Relaxed structures from a DFT study of these cases:
- MoO2Cl2 adsorbed on a full inhibitor layer of butanethiol (bound by BuSH → C4H9* + S* + ½ H2; 2.7 per nm²), less one molecule per cell, on bare W(110)
- the reaction MoO2Cl2 → MoO2Cl* + Cl* at a full inhibitor layer of butanethiol (bound by BuSH → C4H9* + S* + ½ H2; 2.7 per nm²) on bare W(110)
- the reaction MoO2Cl2 → MoO2Cl* + Cl* at a full inhibitor layer of butanethiol (bound by BuSH → C4H9* + S* + ½ H2; 2.7 per nm²), less one molecule per cell, on bare W(110)
- the reaction [S]* + MoO2Cl2 → Cl* + [S]MoO2Cl* at a full inhibitor layer of butanethiol (bound by BuSH → C4H9* + S* + ½ H2; 2.7 per nm²) on bare W(110)
- MoO2Cl2 adsorbed on a full inhibitor layer of butanethiol (bound by BuSH → C4H9* + S* + ½ H2; 2.7 per nm²) on bare W(110)
- the reaction MoO2Cl2 → MoOCl2* + O* at a full inhibitor layer of butanethiol (bound by BuSH → C4H9* + S* + ½ H2; 2.7 per nm²) on bare W(110)

They can include metastable forms and reference structures, such as a clean host or a free molecule. Learned potentials proposed many of the starting structures, and made any amorphous part.

A slab (C16Cl2H36MoO2S4W84), relaxed in r2SCAN+rVV10 with the first 42 atoms held:
145
Lattice="12.9382 0 0 -5.9863 11.47 0 0 0 27.5" pbc="T T F"
W 3.862 0.273 6
W 11.586 0.819 6
W 6.373 1.365 6
W 1.159 1.912 6
W 8.883 2.458 6
W 3.669 3.004 6
W -1.545 3.55 6
W 6.179 4.096 6
W 0.965 4.643 6
W 8.69 5.189 6
W 3.476 5.735 6
W -1.738 6.281 6
W 5.986 6.827 6
W 0.772 7.374 6
W 8.497 7.92 6
W 3.283 8.466 6
W -1.931 9.012 6
W 5.793 9.558 6
W 0.579 10.104 6
W -4.635 10.651 6
W 3.09 11.197 6
W 0 0 8.235
W 7.724 0.546 8.235
W 2.51 1.092 8.235
W 10.235 1.639 8.235
W 5.021 2.185 8.235
W -0.193 2.731 8.235
W 7.531 3.277 8.235
W 2.317 3.823 8.235
W 10.042 4.37 8.235
W 4.828 4.916 8.235
W -0.386 5.462 8.235
W 7.338 6.008 8.235
W 2.124 6.554 8.235
W -3.09 7.101 8.235
W 4.635 7.647 8.235
W -0.579 8.193 8.235
W 7.145 8.739 8.235
W 1.931 9.285 8.235
W -3.283 9.832 8.235
W 4.441 10.378 8.235
W -0.772 10.924 8.235
W -1.535 3.535 10.411
W 0.573 10.115 10.444
W 3.871 0.266 10.474
W 11.587 0.818 10.473
W 6.37 1.364 10.465
W 1.164 1.904 10.48
W 8.883 2.451 10.478
W 3.67 2.986 10.494
W 6.186 4.107 10.491
W 0.976 4.637 10.462
W 8.705 5.194 10.461
W 3.474 5.754 10.494
W -1.743 6.284 10.494
W 5.969 6.834 10.46
W 0.769 7.37 10.48
W 8.485 7.917 10.485
W 3.267 8.473 10.46
W -1.946 9.004 10.493
W 5.785 9.555 10.475
W -4.628 10.657 10.498
W 3.09 11.203 10.472
W 7.787 0.519 12.644
W -0.199 2.736 12.62
W 7.549 3.244 12.636
W 2.342 3.873 12.645
W 10.06 4.308 12.591
W 4.781 4.887 12.647
W -0.43 5.45 12.639
W 7.137 8.752 12.638
W 1.91 9.247 12.602
W 4.454 10.411 12.638
W -0.776 10.93 12.62
W 2.577 1.081 12.697
W 10.274 1.624 12.702
W 5.079 2.21 12.723
W 7.325 6.058 12.682
W 2.091 6.558 12.709
W -3.12 7.092 12.723
W 4.618 7.705 12.728
W -0.59 8.265 12.653
W -3.336 9.792 12.744
W -5.952 11.442 12.674
C 9.473 0.346 14.395
C 4.399 0.906 14.416
S 1.395 2.458 14.398
S 8.541 4.718 14.375
S 5.657 6.27 14.426
S -1.38 6.832 14.414
C 2.741 7.919 14.404
C -5.082 9.952 14.436
H 5.442 2.911 14.544
H 1.59 5.971 14.549
H 10.556 2.313 14.578
H 2.263 8.927 14.626
H 8.376 0.215 14.659
H 3.333 0.729 14.695
H -2.814 9.857 14.706
H 3.945 10.838 14.726
H -5.664 10.886 14.707
H -1.063 11.43 14.738
H 3.768 8.063 14.807
H 7.193 9.14 14.827
C 10.047 1.489 15.221
C 4.897 2.101 15.204
C 2.001 6.857 15.2
C -3.807 9.95 15.281
H 4.039 2.667 15.578
H 1.06 7.283 15.563
H 11.944 0.65 15.738
H 9.229 2.063 15.668
H -3.837 7.871 15.819
H -3.7 10.923 15.77
H 6.798 1.375 15.868
H 3.581 5.573 15.888
C 11.108 1.136 16.252
C 5.909 1.84 16.308
H -0.955 3.119 16.291
C 2.748 6.137 16.315
C -3.747 8.838 16.324
O 0.893 10.134 16.299
H 6.694 3.861 16.352
H 1.406 4.439 16.423
H -1.583 8.845 16.504
H 10.694 0.403 16.95
H 5.485 1.105 16.999
C 11.591 2.376 16.991
C 6.267 3.126 17.038
H 3.184 6.888 16.983
H -4.623 8.941 16.974
O 3.526 9.505 16.986
C 1.817 5.208 17.082
C -2.467 8.904 17.145
H 10.771 2.838 17.547
H 5.38 3.574 17.495
H 0.981 5.761 17.518
Mo 1.999 9.955 17.578
H -0.555 2.133 17.699
H -2.408 9.84 17.707
H 6.995 2.94 17.828
H 2.346 4.706 17.894
H -2.414 8.082 17.859
Cl 8.181 0.437 18.736
Cl 1.215 8.412 19.055

A slab (C16Cl2H36MoO2S4W84), relaxed in r2SCAN+rVV10 with the first 42 atoms held:
145
Lattice="12.9382 0 0 -5.9863 11.47 0 0 0 27.5" pbc="T T F"
W 3.862 0.273 6
W 11.586 0.819 6
W 6.373 1.365 6
W 1.159 1.912 6
W 8.883 2.458 6
W 3.669 3.004 6
W -1.545 3.55 6
W 6.179 4.096 6
W 0.965 4.643 6
W 8.69 5.189 6
W 3.476 5.735 6
W -1.738 6.281 6
W 5.986 6.827 6
W 0.772 7.374 6
W 8.497 7.92 6
W 3.283 8.466 6
W -1.931 9.012 6
W 5.793 9.558 6
W 0.579 10.104 6
W -4.635 10.651 6
W 3.09 11.197 6
W 0 0 8.235
W 7.724 0.546 8.235
W 2.51 1.092 8.235
W 10.235 1.639 8.235
W 5.021 2.185 8.235
W -0.193 2.731 8.235
W 7.531 3.277 8.235
W 2.317 3.823 8.235
W 10.042 4.37 8.235
W 4.828 4.916 8.235
W -0.386 5.462 8.235
W 7.338 6.008 8.235
W 2.124 6.554 8.235
W -3.09 7.101 8.235
W 4.635 7.647 8.235
W -0.579 8.193 8.235
W 7.145 8.739 8.235
W 1.931 9.285 8.235
W -3.283 9.832 8.235
W 4.441 10.378 8.235
W -0.772 10.924 8.235
W -1.512 3.542 10.442
W 0.954 4.65 10.432
W 8.716 5.174 10.445
W 3.253 8.487 10.436
W 3.878 0.265 10.463
W 11.601 0.815 10.484
W 6.374 1.354 10.502
W 1.159 1.927 10.483
W 8.894 2.44 10.495
W 3.699 2.992 10.472
W 6.189 4.109 10.497
W 3.486 5.759 10.494
W -1.748 6.29 10.47
W 5.972 6.825 10.454
W 0.756 7.367 10.474
W 8.469 7.909 10.487
W -1.949 9.012 10.488
W 5.784 9.536 10.477
W 0.568 10.13 10.463
W -4.65 10.643 10.503
W 3.091 11.213 10.48
W 2.539 1.016 12.636
W 7.552 3.216 12.635
W 2.374 3.957 12.591
W 10.094 4.32 12.595
W -0.584 8.258 12.63
W 1.912 9.249 12.584
W 4.428 10.422 12.63
W 10.291 1.635 12.693
W 5 2.299 12.722
W -0.137 2.716 12.739
W 4.865 4.969 12.728
W -0.398 5.437 12.704
W 7.429 5.966 12.653
W 2.116 6.631 12.671
W -3.054 7.077 12.707
W 4.535 7.733 12.692
W 7.101 8.66 12.669
W -3.363 9.726 12.741
W -0.773 10.932 12.742
W 6.978 11.411 12.694
W 7.698 0.501 12.777
O 0.899 1.34 13.943
O 4.182 0.928 13.993
C 9.645 0.369 14.42
S 8.524 4.6 14.397
S -1.391 6.898 14.443
S 6.043 6.9 14.368
S 0.819 4.201 14.495
C 2.761 7.843 14.451
C -4.997 9.923 14.464
H 10.745 2.32 14.575
Mo 2.805 2.531 14.598
H 3.84 8.108 14.646
H 2.307 8.872 14.604
H -2.703 9.97 14.59
H 8.6 0.244 14.746
H -0.36 10.557 14.724
H 4.139 10.851 14.712
C 0.614 11.141 14.711
H 7.294 10.784 14.754
H 7.4 9.06 14.894
Cl 4.951 3.671 15.025
H 1.245 10.324 15.072
C 10.229 1.514 15.23
C -3.679 10.087 15.212
H 7.021 1.663 15.508
H 1.305 6.682 15.57
H -3.584 11.116 15.569
H 9.408 2.086 15.673
C 2.33 7.041 15.695
C 6.517 0.739 15.818
H 12.169 0.767 15.795
H 2.975 6.159 15.775
H 5.474 1.025 15.977
H -3.586 8.089 16.015
C 11.27 1.155 16.282
C -3.488 9.119 16.375
H -1.321 9.118 16.379
H -0.922 3.171 16.533
H 4.1 9.16 16.533
H 10.862 0.345 16.9
Cl 2.342 1.893 16.877
H 1.668 8.68 16.923
C 2.401 7.866 16.984
H 2.164 11.409 16.985
C 7.113 0.267 17.141
C 11.626 2.355 17.146
H -4.305 9.297 17.082
C -2.147 9.333 17.063
H 4.534 7.64 17.316
C 3.781 8.432 17.287
H -2.053 10.367 17.405
H 0.58 10.854 17.49
H 10.747 2.723 17.68
H 2.077 7.226 17.81
H -0.541 2.1 17.872
H 7.627 2.244 17.865
H -2.037 8.675 17.926
C 7.069 1.363 18.196
H 3.792 8.944 18.25
H 6.04 1.679 18.382
H 7.498 1.03 19.143

A slab (C16Cl2H36MoO2S4W84), relaxed in r2SCAN+rVV10 with the first 42 atoms held:
145
Lattice="12.9382 0 0 -5.9863 11.47 0 0 0 27.5" pbc="T T F"
W 3.862 0.273 6
W 11.586 0.819 6
W 6.373 1.365 6
W 1.159 1.912 6
W 8.883 2.458 6
W 3.669 3.004 6
W -1.545 3.55 6
W 6.179 4.096 6
W 0.965 4.643 6
W 8.69 5.189 6
W 3.476 5.735 6
W -1.738 6.281 6
W 5.986 6.827 6
W 0.772 7.374 6
W 8.497 7.92 6
W 3.283 8.466 6
W -1.931 9.012 6
W 5.793 9.558 6
W 0.579 10.104 6
W -4.635 10.651 6
W 3.09 11.197 6
W 0 0 8.235
W 7.724 0.546 8.235
W 2.51 1.092 8.235
W 10.235 1.639 8.235
W 5.021 2.185 8.235
W -0.193 2.731 8.235
W 7.531 3.277 8.235
W 2.317 3.823 8.235
W 10.042 4.37 8.235
W 4.828 4.916 8.235
W -0.386 5.462 8.235
W 7.338 6.008 8.235
W 2.124 6.554 8.235
W -3.09 7.101 8.235
W 4.635 7.647 8.235
W -0.579 8.193 8.235
W 7.145 8.739 8.235
W 1.931 9.285 8.235
W -3.283 9.832 8.235
W 4.441 10.378 8.235
W -0.772 10.924 8.235
W -1.534 3.534 10.406
W 0.575 10.115 10.445
W 3.872 0.266 10.474
W 11.588 0.818 10.471
W 6.37 1.365 10.468
W 1.163 1.903 10.478
W 8.881 2.451 10.477
W 3.67 2.984 10.494
W 6.186 4.107 10.492
W 0.975 4.635 10.462
W 8.705 5.196 10.458
W 3.474 5.753 10.493
W -1.744 6.285 10.493
W 5.968 6.834 10.459
W 0.768 7.369 10.48
W 8.485 7.917 10.487
W 3.266 8.473 10.462
W -1.947 9.002 10.495
W 5.784 9.556 10.479
W -4.629 10.657 10.499
W 3.091 11.203 10.475
W 7.788 0.518 12.645
W -0.201 2.741 12.617
W 7.554 3.255 12.635
W 2.341 3.865 12.648
W 10.064 4.308 12.579
W 4.776 4.881 12.648
W -0.433 5.45 12.64
W 7.134 8.753 12.641
W 1.916 9.247 12.606
W 4.456 10.411 12.642
W -0.774 10.928 12.618
W 2.581 1.081 12.693
W 10.271 1.627 12.703
W 5.086 2.206 12.727
W 7.313 6.063 12.68
W 2.087 6.552 12.705
W -3.124 7.083 12.732
W 4.619 7.702 12.732
W -0.588 8.266 12.651
W -3.339 9.789 12.746
W -5.948 11.448 12.677
C 9.475 0.371 14.409
C 4.4 0.897 14.411
S 1.385 2.44 14.397
S 8.568 4.768 14.366
S 5.651 6.256 14.431
S -1.372 6.842 14.415
C 2.743 7.897 14.401
C -5.082 9.953 14.44
H 10.52 2.367 14.533
H 1.566 5.96 14.527
H 5.508 2.859 14.568
H 2.272 8.903 14.634
H 8.381 0.222 14.668
H 3.335 0.737 14.699
H -2.81 9.858 14.694
H -5.667 10.882 14.718
H 3.969 10.878 14.747
H -1.08 11.404 14.718
H 3.777 8.025 14.795
H 7.196 9.136 14.828
C 10.017 1.551 15.201
C 4.939 2.061 15.218
C 1.99 6.836 15.187
C -3.801 9.954 15.277
H 9.179 2.127 15.607
H 4.106 2.648 15.616
H 1.057 7.275 15.551
H 11.909 0.748 15.812
H 6.784 1.174 15.837
H -3.815 7.876 15.826
H -3.691 10.928 15.761
H 3.534 5.503 15.872
H -0.988 3.27 16.115
O 1.207 10.05 16.243
C 11.072 1.292 16.264
C 5.95 1.71 16.3
C 2.715 6.088 16.299
C -3.727 8.847 16.324
H 6.924 3.644 16.368
H 1.313 4.437 16.392
H -1.561 8.871 16.482
C 11.553 2.598 16.881
H 10.645 0.643 17.033
H 5.476 1.002 16.989
C 6.439 2.939 17.048
H 3.167 6.819 16.976
H -4.597 8.948 16.982
C 1.752 5.186 17.057
C -2.439 8.928 17.131
Cl 4.246 9.361 17.293
H 10.73 3.113 17.383
H 5.608 3.463 17.528
H 0.937 5.765 17.498
H -0.598 2.424 17.615
H -2.383 9.867 17.689
Mo 2.104 10.075 17.691
H 7.155 2.658 17.821
H -2.372 8.11 17.85
H 2.263 4.658 17.864
O 8.125 0.163 18.349
Cl 1.241 8.544 19.138

A slab (C16Cl2H36MoO2S4W84, net moment 0.6 μB), relaxed in r2SCAN+rVV10 with the first 42 atoms held:
145
Lattice="12.9382 0 0 -5.9863 11.47 0 0 0 27.5" pbc="T T F"
W 3.862 0.273 6
W 11.586 0.819 6
W 6.373 1.365 6
W 1.159 1.912 6
W 8.883 2.458 6
W 3.669 3.004 6
W -1.545 3.55 6
W 6.179 4.096 6
W 0.965 4.643 6
W 8.69 5.189 6
W 3.476 5.735 6
W -1.738 6.281 6
W 5.986 6.827 6
W 0.772 7.374 6
W 8.497 7.92 6
W 3.283 8.466 6
W -1.931 9.012 6
W 5.793 9.558 6
W 0.579 10.104 6
W -4.635 10.651 6
W 3.09 11.197 6
W 0 0 8.235
W 7.724 0.546 8.235
W 2.51 1.092 8.235
W 10.235 1.639 8.235
W 5.021 2.185 8.235
W -0.193 2.731 8.235
W 7.531 3.277 8.235
W 2.317 3.823 8.235
W 10.042 4.37 8.235
W 4.828 4.916 8.235
W -0.386 5.462 8.235
W 7.338 6.008 8.235
W 2.124 6.554 8.235
W -3.09 7.101 8.235
W 4.635 7.647 8.235
W -0.579 8.193 8.235
W 7.145 8.739 8.235
W 1.931 9.285 8.235
W -3.283 9.832 8.235
W 4.441 10.378 8.235
W -0.772 10.924 8.235
W -1.535 3.535 10.411
W 0.574 10.115 10.444
W 3.871 0.266 10.475
W 11.587 0.818 10.473
W 6.369 1.364 10.465
W 1.163 1.904 10.478
W 8.882 2.451 10.478
W 3.67 2.985 10.493
W 6.186 4.108 10.491
W 0.977 4.636 10.462
W 8.705 5.195 10.462
W 3.474 5.754 10.493
W -1.742 6.284 10.494
W 5.969 6.834 10.46
W 0.769 7.37 10.48
W 8.485 7.917 10.485
W 3.267 8.473 10.461
W -1.946 9.004 10.493
W 5.785 9.556 10.475
W -4.628 10.656 10.498
W 3.091 11.203 10.473
W 7.787 0.521 12.644
W -0.2 2.737 12.619
W 7.55 3.245 12.636
W 2.342 3.87 12.645
W 10.059 4.31 12.592
W 4.78 4.885 12.646
W -0.429 5.45 12.64
W 7.138 8.753 12.638
W 1.912 9.246 12.601
W 4.456 10.411 12.639
W -0.774 10.93 12.618
W 2.576 1.082 12.695
W 10.274 1.626 12.703
W 5.079 2.209 12.723
W 7.325 6.06 12.684
W 2.091 6.557 12.709
W -3.12 7.093 12.724
W 4.62 7.703 12.728
W -0.589 8.265 12.652
W -3.336 9.791 12.745
W -5.949 11.444 12.675
C 9.474 0.344 14.393
C 4.402 0.904 14.415
S 1.393 2.455 14.398
S 8.539 4.717 14.375
S 5.654 6.263 14.426
S -1.38 6.832 14.413
C 2.743 7.918 14.402
C -5.081 9.95 14.436
H 5.442 2.91 14.543
H 1.589 5.97 14.548
H 10.552 2.313 14.579
H 2.265 8.924 14.627
H 8.376 0.211 14.657
H 3.335 0.726 14.693
H -2.812 9.854 14.705
H 3.945 10.836 14.726
H -5.662 10.883 14.709
H -1.059 11.429 14.739
H 3.769 8.062 14.807
H 7.193 9.137 14.825
C 10.045 1.485 15.221
C 4.897 2.1 15.203
C 2.002 6.856 15.198
C -3.805 9.947 15.282
H 4.038 2.664 15.576
H 1.063 7.283 15.563
H 11.942 0.649 15.739
H 9.225 2.057 15.668
H -3.832 7.867 15.819
H -3.698 10.919 15.771
H 6.8 1.377 15.869
H 3.58 5.57 15.888
C 11.105 1.134 16.252
C 5.91 1.841 16.307
H -0.963 3.119 16.294
C 2.749 6.136 16.314
C -3.743 8.834 16.324
O 0.878 10.143 16.257
H 6.69 3.864 16.351
H 1.4 4.442 16.425
H -1.578 8.848 16.504
H 10.689 0.4 16.949
H 5.488 1.105 16.998
C 11.585 2.374 16.992
C 6.265 3.128 17.037
H 3.184 6.888 16.98
H -4.619 8.936 16.974
O 3.542 9.507 16.951
C 1.816 5.21 17.082
C -2.462 8.903 17.143
H 5.378 3.574 17.494
H 0.985 5.767 17.521
Mo 2.003 9.959 17.528
H 10.765 2.832 17.55
H -0.56 2.131 17.7
H -2.406 9.839 17.706
H 6.993 2.941 17.826
H 2.345 4.707 17.893
H -2.408 8.081 17.858
Cl 8.178 0.435 18.717
Cl 1.213 8.441 19.041

A slab (C16Cl2H36MoO2S4W84), relaxed in r2SCAN+rVV10 with the first 42 atoms held:
145
Lattice="12.9382 0 0 -5.9863 11.47 0 0 0 27.5" pbc="T T F"
W 3.862 0.273 6
W 11.586 0.819 6
W 6.373 1.365 6
W 1.159 1.912 6
W 8.883 2.458 6
W 3.669 3.004 6
W -1.545 3.55 6
W 6.179 4.096 6
W 0.965 4.643 6
W 8.69 5.189 6
W 3.476 5.735 6
W -1.738 6.281 6
W 5.986 6.827 6
W 0.772 7.374 6
W 8.497 7.92 6
W 3.283 8.466 6
W -1.931 9.012 6
W 5.793 9.558 6
W 0.579 10.104 6
W -4.635 10.651 6
W 3.09 11.197 6
W 0 0 8.235
W 7.724 0.546 8.235
W 2.51 1.092 8.235
W 10.235 1.639 8.235
W 5.021 2.185 8.235
W -0.193 2.731 8.235
W 7.531 3.277 8.235
W 2.317 3.823 8.235
W 10.042 4.37 8.235
W 4.828 4.916 8.235
W -0.386 5.462 8.235
W 7.338 6.008 8.235
W 2.124 6.554 8.235
W -3.09 7.101 8.235
W 4.635 7.647 8.235
W -0.579 8.193 8.235
W 7.145 8.739 8.235
W 1.931 9.285 8.235
W -3.283 9.832 8.235
W 4.441 10.378 8.235
W -0.772 10.924 8.235
W -1.535 3.549 10.386
W 8.698 5.2 10.446
W 5.966 6.82 10.43
W 3.877 0.268 10.462
W 11.585 0.815 10.486
W 6.386 1.366 10.502
W 1.161 1.903 10.46
W 8.88 2.457 10.484
W 3.668 2.98 10.478
W 6.186 4.099 10.481
W 0.977 4.635 10.472
W 3.462 5.736 10.502
W -1.742 6.299 10.495
W 0.774 7.368 10.472
W 8.493 7.922 10.478
W 3.286 8.477 10.469
W -1.946 9.014 10.489
W 5.787 9.561 10.487
W 0.588 10.106 10.456
W -4.63 10.665 10.512
W 3.097 11.208 10.498
W -0.249 2.815 12.568
W 10.101 4.329 12.55
W 4.803 4.858 12.608
W -0.581 8.243 12.638
W 7.173 8.726 12.587
W 1.888 9.215 12.584
W 0.043 0.027 12.736
W 7.766 0.552 12.658
W 2.613 1.124 12.659
W 10.24 1.656 12.694
W 5.049 2.204 12.712
W 7.6 3.28 12.685
W 2.27 3.861 12.748
W -0.429 5.474 12.666
W 7.283 6.048 12.662
W 2.135 6.535 12.689
W -3.32 9.8 12.744
W -0.807 10.928 12.654
W -3.14 7.062 12.751
W 4.659 7.671 12.752
W 4.481 10.411 12.782
S 0.938 1.788 14.344
S 8.804 5.191 14.347
S 5.649 6.145 14.433
S -1.328 6.921 14.426
C -5.024 9.89 14.371
C 4.287 1.007 14.476
C 8.579 1.871 14.454
H 5.531 2.864 14.626
Cl 1.007 10.434 14.591
H 3.212 0.891 14.73
H 10.778 1.48 14.725
H 7.981 2.778 14.738
C 2.511 5.04 14.676
H 2.251 6.152 14.712
H 7.314 9.016 14.727
H -2.774 9.931 14.693
O 4.145 10.473 14.745
H 7.236 10.751 14.679
H 4.714 0.056 14.849
H 8 1.061 14.912
H 3.58 5.092 14.895
C 9.894 1.961 15.246
Mo 4.353 8.714 15.163
C 4.84 2.189 15.257
C -3.784 9.965 15.253
H 10.185 3.003 15.391
H 4.024 2.865 15.518
H -0.198 4.3 15.583
H -3.746 10.95 15.73
H -3.728 7.895 15.823
C 1.908 4.514 16.003
H 2.077 3.434 16.077
O 5.785 8.569 16.063
H 0.275 5.874 16.193
H 6.465 1.166 16.251
C 0.454 4.802 16.309
C -3.691 8.872 16.312
H 9.27 0.311 16.493
C 5.65 1.847 16.504
H 6.857 3.657 16.534
Cl 2.604 7.977 16.491
H -1.531 8.955 16.523
H 11.738 0.278 16.572
C 9.813 1.25 16.605
H 2.505 4.968 16.805
H -4.584 8.942 16.941
C -2.426 9.011 17.147
C 11.185 0.984 17.199
H 4.99 1.294 17.182
C 6.184 3.096 17.19
H 9.22 1.892 17.267
H 11.77 1.902 17.271
H 5.369 3.771 17.464
C 0.095 4.385 17.729
H -2.41 9.966 17.68
H 0.348 3.336 17.909
H -0.972 4.512 17.928
H -2.357 8.214 17.889
H 6.734 2.844 18.098
H 11.107 0.551 18.198
H 0.645 4.984 18.458

A slab (C16Cl2H36MoO2S4W84), relaxed in r2SCAN+rVV10 with the first 42 atoms held:
145
Lattice="12.9382 0 0 -5.9863 11.47 0 0 0 27.5" pbc="T T F"
W 3.862 0.273 6
W 11.586 0.819 6
W 6.373 1.365 6
W 1.159 1.912 6
W 8.883 2.458 6
W 3.669 3.004 6
W -1.545 3.55 6
W 6.179 4.096 6
W 0.965 4.643 6
W 8.69 5.189 6
W 3.476 5.735 6
W -1.738 6.281 6
W 5.986 6.827 6
W 0.772 7.374 6
W 8.497 7.92 6
W 3.283 8.466 6
W -1.931 9.012 6
W 5.793 9.558 6
W 0.579 10.104 6
W -4.635 10.651 6
W 3.09 11.197 6
W 0 0 8.235
W 7.724 0.546 8.235
W 2.51 1.092 8.235
W 10.235 1.639 8.235
W 5.021 2.185 8.235
W -0.193 2.731 8.235
W 7.531 3.277 8.235
W 2.317 3.823 8.235
W 10.042 4.37 8.235
W 4.828 4.916 8.235
W -0.386 5.462 8.235
W 7.338 6.008 8.235
W 2.124 6.554 8.235
W -3.09 7.101 8.235
W 4.635 7.647 8.235
W -0.579 8.193 8.235
W 7.145 8.739 8.235
W 1.931 9.285 8.235
W -3.283 9.832 8.235
W 4.441 10.378 8.235
W -0.772 10.924 8.235
W -1.541 3.547 10.428
W 8.705 5.18 10.444
W 3.256 8.474 10.429
W 0.568 10.11 10.438
W 3.889 0.267 10.461
W 11.593 0.818 10.474
W 6.373 1.366 10.471
W 1.171 1.91 10.471
W 8.885 2.453 10.469
W 3.68 3.021 10.52
W 6.168 4.098 10.513
W 0.98 4.639 10.461
W 3.468 5.733 10.523
W -1.74 6.281 10.473
W 5.972 6.832 10.467
W 0.766 7.366 10.48
W 8.471 7.922 10.489
W -1.944 9.008 10.484
W 5.797 9.563 10.486
W -4.644 10.646 10.498
W 3.092 11.201 10.465
W 7.792 0.502 12.618
W 2.549 1.04 12.568
W -0.221 2.77 12.593
W 7.526 3.2 12.648
W 10.036 4.334 12.622
W -0.397 5.433 12.641
W -3.09 7.113 12.647
W 1.891 9.239 12.595
W 4.452 10.426 12.627
W -0.78 10.925 12.63
W 0.045 0.008 12.74
W 10.266 1.63 12.69
W 2.337 3.796 12.741
W 4.868 4.977 12.668
W 7.463 5.94 12.687
W 2.089 6.569 12.725
W 4.523 7.753 12.659
W -0.6 8.241 12.652
W 7.101 8.677 12.652
W 5.06 2.133 12.825
W -3.34 9.825 12.761
S 1.201 1.945 14.345
S 5.966 6.841 14.329
C 9.479 0.319 14.37
S -1.458 6.733 14.39
C -5.036 9.947 14.424
S 8.393 4.499 14.516
C 2.657 7.945 14.451
H 10.641 2.225 14.61
Cl 4.092 3.712 14.63
H 1.631 5.951 14.607
H 2.162 8.952 14.645
H -0.893 11.093 14.606
H 8.398 0.175 14.658
C 5.009 0.771 14.662
H -2.771 9.914 14.692
H 3.962 10.792 14.656
H -5.653 10.853 14.705
H 3.685 8.085 14.834
H 7.269 9.126 14.825
H 4.002 0.852 15.093
C 10.091 1.414 15.227
C 1.934 6.879 15.246
H 6.981 1.432 15.332
C -3.767 9.985 15.271
H 0.95 7.24 15.558
H 11.884 0.372 15.737
H 9.295 1.991 15.698
H -3.673 10.966 15.747
C 6.019 1.134 15.766
H -3.787 7.901 15.76
H 3.7 5.971 16.061
H 0.557 10.568 16.194
C 11.118 0.96 16.253
H 5.656 2.02 16.299
H -0.77 2.856 16.298
C -3.705 8.853 16.291
H 1.777 4.338 16.369
C 2.717 6.293 16.411
H -1.55 8.874 16.497
Mo 8.18 4.64 16.846
C 0.238 11.459 16.755
H -4.588 8.927 16.936
H 10.62 0.281 16.955
C 11.753 2.126 16.999
C 1.979 5.144 17.081
H 2.897 7.101 17.13
C -2.441 8.881 17.131
H -0.728 11.202 17.199
O 9.187 5.91 17.349
H 8.216 0.526 17.432
Cl 5.988 5.029 17.377
O 8.653 3.148 17.514
H 1.018 5.474 17.485
H -0.373 1.783 17.641
H 11.015 2.635 17.618
C 7.233 0.299 17.85
H -2.4 8.006 17.779
H -2.404 9.776 17.756
H 2.567 4.726 17.899
H 6.932 1.174 18.429
H 1.354 10.927 18.536
